Relaxed structures from a DFT study of the aqueous cleavage of the Si-Si bond of Si(AsH2)(SiH3)(OH)-SiH3 (a cluster model of silicon with arsenic) by HF; 3 further explicit waters

They can include metastable forms and fragments. Learned potentials proposed many of the starting structures.

The reactants' complex (1 As, 1 F, 16 H, 4 O and 3 Si atoms, singlet), relaxed in B3LYP-D4 in a continuum of water:
25
pbc="F F F"
O 0.529 -0.556 -0.975
Si -0.663 0.61 -0.811
Si 0.248 2.609 -1.637
As -1.145 0.925 1.515
Si -2.607 -0.039 -1.959
F 1.113 -2.645 2.597
O -0.051 -2.903 0.14
O 2.939 0 0.215
O 1.931 -0.391 2.652
H 0.318 -1.456 -0.592
H 1.414 3.027 -0.813
H 0.701 2.449 -3.045
H -0.78 3.682 -1.586
H -2.068 2.109 1.243
H -2.287 -0.085 1.547
H -3.11 -1.324 -1.401
H -2.372 -0.224 -3.417
H -3.66 0.996 -1.778
H 1.47 -1.669 2.628
H 0.315 -2.859 1.051
H -1.01 -2.992 0.256
H 3.161 0.925 0.031
H 2.114 -0.175 -0.301
H 1.147 0.189 2.679
H 2.354 -0.202 1.763

The products' complex (1 As, 1 F, 16 H, 4 O and 3 Si atoms, singlet), relaxed in B3LYP-D4 in a continuum of water:
25
pbc="F F F"
O -0.598 -0.734 0.218
Si -0.485 -0.759 1.849
Si -1.535 1.171 2.675
As 1.735 -1.212 2.556
Si 1.907 1.476 -0.821
F -1.358 -2.043 2.388
O -1.967 0.622 -1.735
O 0.675 -2.233 -1.507
O -0.553 -0.905 -3.552
H -2.908 0.393 -1.697
H -1.66 1.068 4.152
H -2.891 1.335 2.085
H -0.714 2.363 2.343
H 2.111 0.263 2.485
H 1.327 -1.125 4.024
H 1.116 1.984 0.324
H 1.045 1.367 -2.021
H 3.015 2.424 -1.104
H 1.625 -2.043 -1.498
H -1.566 0.189 -0.946
H 0.035 -0.313 -4.046
H 2.478 0.149 -0.491
H -1.095 -0.307 -2.98
H 0.325 -1.787 -2.322
H -0.062 -1.346 -0.379

An intermediate (1 As, 1 F, 16 H, 4 O and 3 Si atoms, singlet), relaxed in B3LYP-D4 in a continuum of water:
25
pbc="F F F"
O -0.611 -1.335 -0.005
Si 0.977 -0.69 -0.206
Si 2.868 -2.083 -0.25
As 0.831 -1.003 -2.806
Si 1.233 1.618 -0.571
F 1.015 -0.509 1.566
O -2.985 1.987 -0.359
O -2.349 0.072 1.252
O -0.702 0.984 2.981
H -0.992 -1.642 -0.843
H 3.93 -1.421 -1.059
H 3.463 -2.408 1.079
H 2.558 -3.379 -0.919
H -0.456 -0.197 -2.994
H 0.075 -2.333 -2.758
H 1.61 2.422 0.627
H -0.043 2.194 -1.088
H 2.268 1.867 -1.614
H -1.788 0.483 2.01
H -2.193 2.249 -0.859
H -3.625 1.707 -1.033
H -1.692 -0.531 0.742
H -2.615 0.826 0.615
H -0.822 0.658 3.887
H 0.045 0.463 2.605

An intermediate (1 As, 1 F, 16 H, 4 O and 3 Si atoms, singlet), relaxed in B3LYP-D4 in a continuum of water:
25
pbc="F F F"
O -0.582 -1.282 -0.288
Si 1.002 -1.506 -0.685
Si 1.803 0.128 -2.176
As 2.203 -1.778 1.339
Si -2.024 1.068 -2
F 1.088 -2.947 -1.462
O -0.303 1.995 0.804
O -1.331 -1.541 2.289
O -0.602 0.741 2.964
H -1.06 -0.488 -0.732
H 3.204 -0.223 -2.535
H 1.805 1.449 -1.498
H 0.998 0.209 -3.422
H 2.124 -0.276 1.599
H 3.551 -1.673 0.632
H -2.278 0.227 -3.239
H -1.455 2.304 -2.676
H -3.44 1.562 -1.758
H -0.748 -2.215 2.676
H -0.769 1.548 0.048
H 0.632 2.028 0.539
H -1.111 -1.529 1.319
H -0.922 -0.247 2.724
H -1.306 1.178 3.474
H -0.477 1.266 2.065
